Relaxed structures from a DFT study of an O vacancy near the interface of amorphous Al2O3 on bixbyite In2O3(001)

They can include metastable forms and reference structures, such as a clean host or a free molecule. Learned potentials proposed many of the starting structures, and made any amorphous part.

A periodic cell (Al44In48O137), relaxed in r2SCAN:
229
Lattice="10.1571 0 0 0 10.1571 0 0 0 26.5713" pbc="T T T"
O 1.584 1.165 0.024
O 1.939 4.425 0.111
O 6.5 3.996 0.173
O 3.896 9.517 0.343
In 0.136 4.94 1.032
In 2.746 7.783 0.967
In 7.636 7.746 1.135
In 0.246 9.83 1.09
In 5.311 0.58 1.247
In 7.883 2.688 1.152
In 2.724 2.806 1.219
In 5.382 5.43 1.266
O 9.329 1.236 2.108
O 1.248 6.422 2.109
O 6.339 9.097 2.125
O 4.206 4.044 2.228
O 4.051 6.793 2.354
O 1.753 9.15 2.417
O 3.672 1.349 2.54
O 8.773 4.147 2.474
O 6.829 6.344 2.527
O 9.104 8.649 2.46
O 6.511 1.735 2.636
O 1.379 3.652 2.644
In 7.842 0.115 3.327
In 2.676 5.248 3.32
In 0.503 7.739 3.639
In 9.992 2.687 3.676
In 5.541 7.767 3.671
In 4.917 2.679 3.766
In 2.673 0.159 3.99
In 7.807 5.224 4.058
O 1.352 1.71 4.822
O 6.445 3.686 4.818
O 9.115 6.814 4.799
O 4.01 8.725 4.756
O 8.748 1.276 4.865
O 3.656 4.137 4.907
O 1.734 6.354 4.877
O 6.799 9.193 4.853
O 6.324 6.438 5.235
O 1.249 9.113 5.199
O 4.092 1.336 5.278
O 9.212 4.03 5.259
In 0.148 0.495 6.218
In 2.677 2.705 6.229
In 7.771 2.695 6.225
In 5.216 4.906 6.239
In 0.151 5.589 6.226
In 2.666 7.783 6.216
In 7.752 7.778 6.211
In 5.221 9.962 6.207
O 6.328 1.362 7.163
O 1.254 4.047 7.207
O 4.087 6.442 7.195
O 9.175 9.119 7.174
O 8.716 6.355 7.55
O 3.625 9.213 7.543
O 1.699 1.284 7.579
O 9.102 1.725 7.638
O 6.786 4.121 7.552
O 1.323 6.821 7.644
O 6.396 8.746 7.62
O 4.009 3.669 7.666
In 7.739 0.163 8.398
In 2.663 5.24 8.433
In 0.474 2.703 8.767
In 5.546 2.696 8.762
In 4.841 7.798 8.755
In 9.924 7.78 8.762
In 2.644 0.165 9.108
In 7.738 5.251 9.092
O 6.387 6.824 9.833
O 6.76 1.278 9.916
O 3.976 1.745 9.917
O 9.086 3.672 9.861
O 1.294 8.759 9.883
O 8.691 9.205 9.937
O 1.682 4.129 9.991
O 3.603 6.378 9.959
O 6.317 4.064 10.295
O 9.164 6.435 10.327
O 4.043 9.146 10.316
O 1.209 1.358 10.36
In 5.156 0.533 11.302
In 2.63 2.684 11.35
In 7.751 2.715 11.258
In 0.107 4.889 11.314
In 5.207 5.603 11.277
In 2.624 7.806 11.294
In 7.702 7.783 11.29
In 0.073 9.983 11.317
O 4.077 4.049 12.219
O 6.246 9.131 12.202
O 9.124 1.37 12.349
O 1.185 6.433 12.352
O 6.373 1.824 12.583
O 8.709 4.13 12.63
O 6.754 6.352 12.597
O 3.974 6.868 12.664
O 9.054 8.759 12.672
O 1.615 9.155 12.662
O 3.57 1.307 12.809
O 1.34 3.668 12.789
In 7.614 0.137 13.419
In 2.692 5.301 13.43
In 4.867 2.747 13.806
In 9.919 2.735 13.891
In 0.356 7.712 13.873
In 5.458 7.753 13.886
In 2.482 0.049 14.239
In 7.807 5.305 14.174
O 3.994 4.461 14.912
O 8.826 6.986 14.89
O 4.093 9.038 14.927
O 6.874 8.989 14.87
O 0.971 1.374 14.976
O 6.59 3.602 15.025
O 5.764 1.253 15.091
O 8.584 1.142 15.175
O 1.996 6.311 15.234
O 9.222 4.11 15.344
O 6.1 6.241 15.271
O 1.043 8.911 15.526
Al 7.171 2.05 15.735
Al 7.83 8.039 15.934
Al 4.717 0.17 15.95
Al 10.01 0.192 16.082
O 3.289 1.212 16.056
Al 5.712 4.745 16.111
O 1.552 3.871 16.299
Al 2.964 4.975 16.312
Al 1.858 2.079 16.569
Al 10.127 4.69 16.733
Al 1.561 7.309 16.75
O 8.996 9.042 16.873
O 0.051 6.396 17.218
O 4.465 4.107 17.258
O 7.227 4.918 17.315
O 0.444 1.254 17.402
O 6.834 7.703 17.382
O 7.1 2.106 17.497
O 5.432 10.022 17.493
O 2.93 6.249 17.564
O 9.549 3.679 18.201
O 1.267 8.408 18.201
Al 7.765 3.538 18.306
Al 7.245 6.33 18.35
O 2.251 2.67 18.368
Al 9.648 8.208 18.361
Al 5.615 8.501 18.456
Al 6.313 0.921 18.668
Al 3.874 3.238 18.682
Al 0.529 2.365 18.822
O 3.984 8.193 19.01
Al 3.705 6.344 19.238
O 5.742 6.425 19.26
O 4.874 1.877 19.391
O 8.591 6.973 19.38
O 9.383 9.572 19.543
Al 2.354 8.65 19.599
O 6.516 9.485 19.601
O 6.823 3.965 19.715
O 3.808 4.576 19.835
O 2.388 0.304 19.916
O 7.576 1.467 19.979
O 2.314 6.88 20.258
Al 0.589 0.212 20.506
Al 7.963 9.89 20.575
Al 5.977 5.343 20.707
Al 3.907 1.014 20.774
Al 6.481 2.589 20.924
O 1.038 8.794 21.125
Al 8.512 6.895 21.198
Al 9.348 2.39 21.431
O 3.159 2.51 21.521
O 4.548 6.197 21.499
O 5.564 1.232 21.74
Al 3.801 4.322 21.653
O 7.365 5.725 21.718
Al 1.36 7.201 21.684
O 9.348 0.581 21.848
O 5.537 3.923 21.827
O 7.79 8.465 21.777
O 3.86 9.43 21.804
O 10.03 6.288 21.942
O 7.834 2.956 22.063
O 0.294 3.479 22.332
Al 4.149 7.685 22.296
O 1.54 0.906 22.774
Al 1.912 2.8 22.8
O 2.724 4.483 23.016
O 2.531 7.448 22.978
Al 7.018 4.213 23.113
Al 2.974 10.075 23.191
Al 10.067 5.034 23.275
Al 0.073 0.037 23.369
Al 6.972 8.347 23.391
Al 5.742 1.199 23.481
O 5.294 7.784 23.641
O 0.151 8.533 23.926
O 6.959 10.071 23.974
O 4.127 0.897 24.11
O 8.547 4.713 24.084
O 6.213 2.737 24.173
O 6.199 5.38 24.197
O 8.01 7.407 24.421
O 0.976 5.859 24.483
O 1.636 2.958 24.569
O 9.532 1.026 24.721
Al 1.854 7.714 24.669
O 2.411 9.453 24.696
Al 2.379 4.676 24.948
Al 4.909 6.382 24.96
Al 7.594 5.819 25.224
Al 7.969 0.369 25.382
O 4.169 4.637 25.376
Al 9.5 7.795 25.396
O 3.281 6.965 25.545
Al 0.455 2.209 25.61
Al 5.316 3.294 25.592
Al 3.236 0.518 25.755
O 6.133 6.729 26.318
O 0.917 8.052 26.326
O 8.662 9.163 26.307
O 4.237 2.031 26.408
O 6.975 1.171 26.525
O 9.553 3.202 26.538
O 8.866 6.341 26.51

A periodic cell (Al44In48O137, charge +2), relaxed in HSE06:
229
Lattice="10.1571 0 0 0 10.1571 0 0 0 26.5713" pbc="T T T"
O 1.761 4.155 0.122
O 6.47 4.018 0.203
O 3.865 9.503 0.326
In 2.677 7.833 0.979
In 7.876 2.685 1.13
In 0.03 4.978 1.127
In 0.213 9.898 1.067
In 5.314 0.559 1.232
In 7.619 7.791 1.153
In 5.378 5.456 1.286
In 2.798 2.733 1.39
O 9.327 1.282 2.102
O 1.232 6.415 2.079
O 6.326 9.106 2.128
O 4.214 4.052 2.259
O 4.014 6.804 2.325
O 9.093 8.691 2.439
O 1.71 9.191 2.409
O 8.748 4.144 2.488
O 6.819 6.366 2.532
O 3.725 1.291 2.597
O 6.514 1.73 2.618
O 1.392 3.658 2.683
In 7.839 0.14 3.342
In 2.685 5.259 3.354
In 0.489 7.764 3.634
In 9.997 2.688 3.708
In 5.54 7.773 3.685
In 4.96 2.666 3.809
In 2.679 0.141 4.035
In 7.801 5.237 4.077
O 1.37 1.703 4.83
O 6.469 3.686 4.835
O 9.122 6.819 4.786
O 4.017 8.719 4.766
O 6.803 9.194 4.85
O 8.765 1.281 4.869
O 3.681 4.133 4.916
O 1.73 6.377 4.855
O 6.332 6.441 5.238
O 1.258 9.107 5.201
O 4.113 1.332 5.298
O 9.219 4.042 5.256
In 0.166 0.494 6.229
In 2.698 2.703 6.241
In 7.796 2.701 6.244
In 0.165 5.591 6.225
In 2.679 7.779 6.225
In 7.768 7.784 6.214
In 5.241 9.963 6.227
In 5.234 4.907 6.255
O 6.356 1.362 7.178
O 1.279 4.05 7.197
O 4.101 6.44 7.199
O 9.193 9.12 7.173
O 8.739 6.361 7.543
O 3.649 9.202 7.549
O 1.725 1.277 7.582
O 9.13 1.722 7.635
O 6.805 4.123 7.557
O 1.343 6.815 7.635
O 6.417 8.75 7.622
O 4.036 3.667 7.672
In 7.763 0.167 8.398
In 2.691 5.241 8.428
In 0.507 2.7 8.758
In 5.574 2.697 8.767
In 4.866 7.793 8.755
In 9.957 7.783 8.753
In 2.678 0.157 9.111
In 7.769 5.246 9.084
O 9.113 3.662 9.85
O 6.412 6.815 9.832
O 6.787 1.278 9.932
O 4.019 1.731 9.929
O 1.331 8.745 9.897
O 8.728 9.21 9.923
O 1.726 4.121 9.966
O 3.638 6.375 9.967
O 1.257 1.355 10.35
O 6.355 4.062 10.296
O 9.192 6.437 10.315
O 4.082 9.144 10.323
In 7.722 7.796 11.247
In 5.194 0.531 11.317
In 2.689 2.679 11.332
In 7.766 2.706 11.257
In 0.143 4.881 11.26
In 5.238 5.593 11.273
In 2.687 7.804 11.305
In 0.118 9.991 11.285
O 4.147 4.037 12.243
O 6.283 9.127 12.216
O 9.161 1.356 12.349
O 1.231 6.414 12.351
O 6.412 1.81 12.636
O 8.748 4.118 12.592
O 6.792 6.375 12.588
O 9.085 8.764 12.63
O 1.337 3.645 12.689
O 4.016 6.83 12.702
O 1.669 9.176 12.67
O 3.622 1.293 12.823
In 7.656 0.12 13.403
In 2.704 5.233 13.393
In 9.981 2.724 13.831
In 0.389 7.748 13.765
In 4.881 2.721 13.877
In 5.534 7.73 13.893
In 7.881 5.313 14.076
In 2.594 0.048 14.249
O 3.46 3.977 14.895
O 8.961 6.943 14.884
O 6.994 8.937 14.879
O 4.183 9.005 14.942
O 1.086 1.465 15.033
O 6.699 3.587 15.057
O 8.683 1.128 15.158
O 5.802 1.238 15.193
O 9.34 4.128 15.271
O 6.18 6.153 15.27
O 2.157 6.303 15.264
O 1.116 8.894 15.458
Al 7.256 2.018 15.736
Al 8.015 8.04 15.934
Al 4.815 0.073 16.038
Al 10.114 0.207 15.995
O 3.339 1.062 16.2
Al 6.195 4.765 16.296
Al 2.997 4.993 16.292
Al 1.976 2.096 16.623
Al 1.626 7.342 16.645
O 1.436 4.042 16.785
Al 9.816 4.798 16.796
O 9.161 9.079 16.883
O 4.717 4.226 17.084
O 0.068 6.533 17.272
O 0.644 1.123 17.434
O 7.728 4.829 17.382
O 7.207 7.553 17.425
O 7.254 2.069 17.492
O 5.604 9.828 17.543
O 2.81 6.189 17.655
O 1.432 8.614 18.119
O 2.629 2.723 18.337
Al 9.743 8.055 18.338
Al 4.317 3.223 18.477
O 9.759 3.78 18.457
Al 7.633 6.215 18.48
Al 6.493 0.809 18.635
Al 5.936 8.274 18.579
Al 8.067 3.176 18.668
Al 1.381 3.966 18.686
Al 0.949 0.145 18.81
O 4.213 7.959 18.963
O 5.045 1.808 19.326
Al 3.384 6.207 19.395
O 6.233 6.585 19.402
Al 2.74 8.678 19.438
O 8.912 6.904 19.515
O 9.702 9.518 19.535
O 4.326 4.559 19.616
O 6.842 9.467 19.592
O 2.505 0.249 19.676
O 6.92 3.969 19.73
O 7.733 1.592 19.854
O 1.925 4.942 20.031
O 2.149 7.339 20.329
Al 5.926 5.34 20.614
Al 8.274 9.915 20.606
Al 3.947 1.031 20.712
Al 6.5 2.59 20.898
O 4.305 6.268 21.186
Al 3.677 4.204 21.323
Al 8.554 6.796 21.299
O 3.078 2.459 21.431
Al 1.664 6.148 21.601
O 5.529 1.247 21.689
O 3.725 9.482 21.716
O 5.415 3.96 21.782
O 7.278 5.696 21.771
O 7.91 8.413 21.788
O 9.193 0.576 21.941
O 10.061 6.114 22
O 7.621 2.905 22.237
Al 3.984 7.7 22.197
O 2.425 4.667 22.495
O 0.108 3.358 22.634
Al 1.829 2.843 22.743
Al 9.021 2.142 22.782
O 1.487 0.94 22.86
O 2.408 7.32 22.875
Al 6.837 4.306 23.101
Al 2.94 10.151 23.165
Al 6.918 8.356 23.318
Al 0.048 10.139 23.304
Al 9.964 5.002 23.415
Al 5.672 1.259 23.451
O 5.205 7.773 23.493
O 0.131 8.534 23.932
O 6.828 10.081 23.934
O 4.071 0.953 24.092
O 8.407 4.731 24.14
O 6.077 2.787 24.196
O 6.095 5.455 24.204
O 9.272 1.192 24.368
O 7.936 7.471 24.438
O 1.891 3.16 24.494
O 0.913 5.822 24.571
Al 1.768 7.707 24.553
O 2.493 9.366 24.63
Al 4.843 6.432 24.955
Al 2.397 4.893 25.164
Al 7.496 5.888 25.241
Al 7.893 0.429 25.294
Al 9.444 7.865 25.41
O 4.144 4.649 25.469
O 3.12 6.805 25.484
Al 3.219 0.505 25.728
Al 5.269 3.28 25.664
Al 0.86 2.721 25.852
O 6.051 6.781 26.318
O 0.891 8.11 26.31
O 8.675 9.295 26.252
O 1.599 1.226 26.532
O 6.932 1.212 26.483
O 4.212 2.009 26.463
O 9.514 3.275 26.495
O 8.8 6.419 26.524

A periodic cell (Al44In48O137), relaxed in HSE06:
229
Lattice="10.1571 0 0 0 10.1571 0 0 0 26.5713" pbc="T T T"
O 1.572 1.173 0.041
O 1.91 4.376 0.091
O 6.453 3.97 0.217
O 3.885 9.54 0.356
In 0.139 4.928 1.04
In 2.751 7.799 0.978
In 7.643 7.75 1.148
In 0.243 9.839 1.108
In 5.311 0.583 1.25
In 7.873 2.686 1.159
In 2.728 2.806 1.232
In 5.39 5.436 1.291
O 9.323 1.238 2.123
O 1.248 6.414 2.113
O 6.342 9.097 2.13
O 4.193 4.058 2.241
O 4.054 6.799 2.36
O 1.748 9.151 2.425
O 8.771 4.143 2.48
O 6.833 6.351 2.538
O 9.106 8.655 2.472
O 3.674 1.355 2.551
O 6.503 1.728 2.643
O 1.378 3.653 2.65
In 7.839 0.121 3.335
In 2.671 5.249 3.328
In 0.505 7.737 3.642
In 9.993 2.688 3.682
In 5.545 7.774 3.679
In 4.915 2.684 3.771
In 2.676 0.163 3.998
In 7.811 5.226 4.065
O 1.354 1.711 4.828
O 6.445 3.69 4.82
O 9.12 6.811 4.805
O 4.016 8.732 4.762
O 8.753 1.281 4.868
O 3.659 4.138 4.914
O 1.734 6.36 4.877
O 6.8 9.193 4.856
O 6.328 6.441 5.237
O 1.256 9.117 5.199
O 4.094 1.34 5.281
O 9.211 4.035 5.261
In 0.151 0.498 6.219
In 2.68 2.707 6.234
In 7.773 2.699 6.227
In 5.218 4.91 6.241
In 0.154 5.592 6.229
In 2.668 7.786 6.218
In 7.755 7.781 6.213
In 5.223 9.967 6.212
O 6.334 1.365 7.163
O 1.261 4.052 7.21
O 4.086 6.444 7.195
O 9.176 9.124 7.172
O 3.63 9.212 7.544
O 1.7 1.288 7.581
O 9.107 1.728 7.635
O 6.787 4.125 7.551
O 8.72 6.362 7.551
O 1.324 6.821 7.64
O 6.397 8.754 7.618
O 4.014 3.675 7.667
In 7.742 0.168 8.395
In 2.666 5.245 8.432
In 0.476 2.708 8.767
In 5.551 2.702 8.761
In 4.843 7.801 8.753
In 9.928 7.785 8.759
In 2.648 0.168 9.108
In 7.742 5.254 9.09
O 6.388 6.825 9.828
O 6.765 1.29 9.908
O 3.983 1.745 9.917
O 9.091 3.678 9.86
O 1.298 8.762 9.88
O 8.698 9.207 9.926
O 1.682 4.134 9.986
O 3.607 6.384 9.955
O 6.324 4.071 10.29
O 9.167 6.439 10.321
O 4.044 9.151 10.311
O 1.217 1.363 10.354
In 5.162 0.536 11.295
In 2.637 2.692 11.344
In 7.753 2.721 11.255
In 0.113 4.897 11.311
In 5.21 5.606 11.273
In 2.63 7.812 11.293
In 7.703 7.787 11.279
In 0.076 9.989 11.306
O 4.081 4.056 12.218
O 6.258 9.14 12.189
O 9.125 1.373 12.343
O 1.19 6.437 12.363
O 6.377 1.822 12.575
O 8.716 4.135 12.621
O 6.756 6.357 12.586
O 9.056 8.767 12.649
O 1.617 9.163 12.649
O 3.979 6.869 12.659
O 3.574 1.318 12.802
O 1.345 3.677 12.777
In 7.619 0.136 13.41
In 2.701 5.305 13.435
In 4.874 2.743 13.796
In 9.931 2.735 13.874
In 0.343 7.729 13.853
In 5.468 7.749 13.879
In 2.485 0.046 14.229
In 7.81 5.301 14.168
O 3.996 4.442 14.909
O 8.828 6.983 14.869
O 4.107 9.05 14.896
O 6.887 8.978 14.853
O 0.968 1.367 14.959
O 6.594 3.598 15.022
O 5.763 1.259 15.091
O 8.579 1.129 15.168
O 2.024 6.291 15.249
O 9.223 4.09 15.326
O 6.105 6.227 15.257
O 1.031 8.905 15.499
Al 7.175 2.046 15.733
Al 4.719 0.168 15.94
Al 7.836 8.03 15.925
O 3.281 1.192 16.04
Al 10.013 0.183 16.065
Al 5.711 4.736 16.104
O 1.554 3.85 16.292
Al 2.965 4.959 16.314
Al 1.859 2.064 16.559
Al 10.125 4.656 16.721
Al 1.547 7.26 16.763
O 9 9.032 16.869
O 0.046 6.353 17.199
O 4.464 4.099 17.254
O 7.223 4.914 17.321
O 0.452 1.236 17.388
O 6.832 7.699 17.374
O 7.098 2.1 17.497
O 5.426 10.022 17.489
O 2.92 6.221 17.582
O 9.543 3.652 18.191
O 1.257 8.377 18.201
Al 7.759 3.532 18.308
Al 7.247 6.332 18.347
O 2.251 2.655 18.36
Al 9.639 8.235 18.373
Al 5.614 8.502 18.449
Al 6.306 0.922 18.667
Al 3.869 3.234 18.68
Al 0.528 2.343 18.809
O 3.983 8.183 19
Al 3.706 6.339 19.244
O 5.748 6.424 19.263
O 4.869 1.873 19.392
O 8.591 6.987 19.376
O 9.391 9.591 19.55
Al 2.349 8.639 19.596
O 6.523 9.488 19.587
O 6.825 3.959 19.72
O 3.812 4.571 19.834
O 2.389 0.29 19.921
O 7.573 1.468 19.989
O 2.327 6.885 20.275
Al 0.6 0.214 20.533
Al 7.964 9.893 20.573
Al 5.976 5.34 20.707
Al 3.904 1.01 20.777
Al 6.476 2.589 20.93
O 1.031 8.784 21.119
Al 8.509 6.9 21.195
Al 9.332 2.382 21.431
O 3.155 2.505 21.513
O 4.544 6.191 21.497
Al 3.8 4.315 21.649
O 5.556 1.236 21.745
O 7.362 5.73 21.715
Al 1.363 7.204 21.695
O 5.535 3.925 21.831
O 7.784 8.469 21.775
O 3.864 9.427 21.811
O 9.345 0.578 21.859
O 10.03 6.293 21.937
O 7.825 2.954 22.073
O 0.282 3.478 22.317
Al 4.147 7.68 22.295
O 1.536 0.893 22.748
Al 1.897 2.794 22.778
O 2.709 4.466 23
O 2.533 7.46 22.99
Al 7.016 4.218 23.12
Al 2.974 10.072 23.193
Al 10.07 5.035 23.266
Al 0.077 0.038 23.382
Al 6.967 8.36 23.391
Al 5.735 1.208 23.487
O 5.298 7.776 23.637
O 0.154 8.533 23.935
O 6.953 10.079 23.982
O 4.123 0.893 24.114
O 8.548 4.736 24.077
O 6.2 2.744 24.183
O 6.203 5.378 24.217
O 8.008 7.436 24.43
O 1.619 2.936 24.547
O 0.99 5.847 24.474
O 9.533 1.024 24.732
Al 1.861 7.723 24.685
O 2.394 9.474 24.7
Al 2.362 4.644 24.931
Al 4.907 6.384 24.974
Al 7.602 5.85 25.213
Al 7.968 0.37 25.39
O 4.147 4.648 25.356
Al 9.503 7.813 25.408
Al 0.452 2.217 25.624
Al 5.298 3.308 25.596
O 3.296 6.999 25.57
Al 3.227 0.531 25.76
O 6.138 6.719 26.331
O 0.921 8.057 26.333
O 8.668 9.172 26.325
O 4.222 2.039 26.409
O 6.977 1.163 26.538
O 9.535 3.201 26.546
O 8.867 6.354 26.511

A periodic cell (Al44In48O137, charge +1, net moment 1 μB), relaxed in HSE06:
229
Lattice="10.1571 0 0 0 10.1571 0 0 0 26.5713" pbc="T T T"
O 8.823 6.417 0.036
O 1.796 4.369 0.073
O 6.434 4.106 0.16
O 3.807 9.666 0.321
In 2.694 7.974 1.028
In 7.816 2.737 1.131
In 0.048 4.959 1.135
In 0.139 9.903 1.091
In 5.267 0.66 1.236
In 2.678 2.819 1.195
In 7.59 7.83 1.176
In 5.357 5.523 1.314
O 9.288 1.299 2.096
O 1.211 6.484 2.094
O 6.274 9.166 2.14
O 4.131 4.127 2.196
O 4.001 6.89 2.339
O 1.673 9.279 2.423
O 3.622 1.416 2.535
O 8.698 4.166 2.504
O 9.052 8.723 2.495
O 6.462 1.8 2.628
O 1.327 3.699 2.621
O 6.792 6.41 2.555
In 7.783 0.181 3.349
In 2.634 5.298 3.323
In 9.961 2.721 3.698
In 0.459 7.796 3.657
In 5.514 7.826 3.706
In 4.872 2.745 3.763
In 2.65 0.218 4.02
In 7.769 5.262 4.095
O 1.33 1.755 4.835
O 6.414 3.716 4.833
O 9.094 6.84 4.809
O 3.979 8.774 4.767
O 8.73 1.314 4.864
O 3.631 4.176 4.9
O 1.702 6.403 4.864
O 6.773 9.229 4.87
O 1.236 9.149 5.202
O 4.085 1.375 5.273
O 9.186 4.065 5.266
O 6.302 6.473 5.251
In 0.136 0.521 6.233
In 2.672 2.733 6.247
In 7.756 2.72 6.245
In 0.141 5.611 6.239
In 2.653 7.808 6.228
In 7.743 7.805 6.234
In 5.206 10.001 6.235
In 5.205 4.926 6.261
O 6.329 1.379 7.191
O 1.254 4.069 7.211
O 4.072 6.459 7.2
O 9.173 9.137 7.186
O 1.707 1.292 7.584
O 9.104 1.74 7.637
O 6.782 4.14 7.564
O 8.716 6.375 7.562
O 1.321 6.833 7.642
O 6.393 8.77 7.632
O 3.631 9.219 7.551
O 4.018 3.681 7.675
In 7.749 0.172 8.42
In 2.664 5.253 8.447
In 0.491 2.7 8.774
In 5.559 2.708 8.793
In 4.858 7.794 8.764
In 9.934 7.786 8.78
In 2.661 0.16 9.119
In 7.764 5.241 9.106
O 6.405 6.816 9.848
O 6.782 1.278 9.945
O 4.012 1.713 9.932
O 9.105 3.646 9.88
O 1.321 8.747 9.901
O 8.711 9.199 9.947
O 1.704 4.111 9.981
O 3.633 6.377 9.965
O 6.371 4.053 10.31
O 9.181 6.416 10.335
O 4.079 9.14 10.322
O 1.239 1.343 10.361
In 5.2 0.506 11.332
In 2.675 2.654 11.344
In 7.781 2.687 11.298
In 0.128 4.851 11.307
In 5.245 5.588 11.286
In 2.682 7.802 11.308
In 7.716 7.766 11.299
In 0.111 9.971 11.325
O 4.132 4.008 12.156
O 1.239 6.392 12.317
O 6.283 9.109 12.255
O 9.164 1.328 12.399
O 6.422 1.779 12.641
O 6.79 6.328 12.626
O 1.352 3.608 12.748
O 8.762 4.082 12.655
O 4.028 6.849 12.695
O 9.092 8.727 12.655
O 1.671 9.146 12.677
O 3.623 1.268 12.845
In 2.737 5.226 13.355
In 7.661 0.071 13.471
In 0.388 7.671 13.786
In 4.92 2.687 13.854
In 10.011 2.666 13.922
In 5.52 7.693 13.957
In 7.861 5.245 14.165
In 2.587 0.003 14.278
O 3.822 4.196 14.798
O 8.933 6.89 14.877
O 6.994 8.867 14.926
O 4.173 9.013 15.022
O 1.075 1.31 15.071
O 6.678 3.544 15.083
O 8.68 1.045 15.22
O 5.821 1.181 15.195
O 2.071 6.182 15.187
O 6.15 6.124 15.321
O 9.302 4.029 15.378
O 1.135 8.787 15.456
Al 7.265 1.982 15.758
Al 7.992 7.938 15.985
Al 4.802 0.099 16.118
Al 10.142 0.058 16.071
Al 3.021 4.848 16.237
O 3.373 1.131 16.327
Al 6.022 4.693 16.3
O 1.585 3.772 16.441
Al 1.663 7.23 16.6
Al 1.913 2.007 16.754
Al 0.014 4.638 16.768
O 9.18 8.923 16.922
O 4.593 4.07 17.162
O 0.122 6.386 17.214
O 0.674 0.921 17.499
O 7.233 2.056 17.51
O 7.443 4.796 17.453
O 2.858 6.089 17.525
O 7.141 7.51 17.484
O 5.619 9.856 17.626
O 1.51 8.335 18.084
Al 9.897 7.915 18.329
O 9.725 3.777 18.382
Al 7.944 3.361 18.527
Al 7.564 6.179 18.548
O 2.377 2.756 18.576
Al 4.102 3.212 18.614
Al 5.945 8.287 18.632
Al 6.523 0.855 18.676
O 4.23 7.879 18.886
Al 0.825 0.487 19.201
Al 3.196 6.104 19.276
Al 2.746 8.655 19.304
O 5.053 1.846 19.366
Al 1.035 3.632 19.458
O 8.967 6.766 19.538
O 6.315 6.713 19.632
O 9.81 9.289 19.604
O 6.926 9.533 19.644
O 2.578 0.194 19.704
O 4.19 4.586 19.739
O 6.903 4.087 19.782
O 7.86 1.821 19.852
O 1.707 5.173 19.967
O 2.428 7.391 20.491
Al 4.034 0.999 20.737
Al 8.381 9.478 20.665
Al 5.977 5.42 20.778
Al 6.526 2.689 20.945
O 0.41 3.023 21.073
Al 9.075 2.078 21.196
Al 8.655 6.601 21.342
O 3.2 2.442 21.485
Al 3.839 4.248 21.542
O 4.436 6.134 21.529
Al 1.688 6.137 21.618
O 5.663 1.247 21.686
O 7.967 8.204 21.843
O 3.806 9.539 21.808
O 9.125 0.441 21.888
O 5.536 3.908 21.879
O 7.37 5.608 21.904
O 7.889 2.933 22.141
O 10.125 5.97 22.149
Al 3.941 7.706 22.185
Al 1.642 2.85 22.398
O 2.35 4.594 22.429
O 1.431 1.035 22.86
O 2.413 7.289 22.964
Al 2.947 0.154 23.134
Al 7.072 4.221 23.177
Al 10.109 0.139 23.359
Al 5.768 1.238 23.448
Al 6.961 8.278 23.372
O 5.234 7.755 23.522
Al 10.116 5.02 23.714
O 0.74 3.379 23.94
O 0.113 8.658 23.962
O 6.888 10.024 23.964
O 4.109 1.091 24.056
O 6.241 2.753 24.195
O 8.513 4.724 24.274
O 6.179 5.35 24.282
O 7.978 7.406 24.489
Al 1.765 7.902 24.555
O 2.539 9.492 24.584
O 9.394 1.095 24.711
O 0.906 6.119 24.751
Al 4.917 6.466 24.875
O 4.045 4.726 25.181
Al 7.531 5.839 25.347
Al 7.883 0.378 25.374
Al 0.293 2.419 25.411
Al 2.424 5.358 25.408
Al 9.478 7.843 25.437
Al 5.273 3.43 25.515
O 3.2 6.996 25.587
Al 3.224 0.658 25.675
O 1.602 1.447 26.259
O 6.046 6.8 26.321
O 8.597 9.202 26.326
O 4.237 2.159 26.388
O 0.906 8.279 26.351
O 6.932 1.194 26.539
O 9.483 3.282 26.557
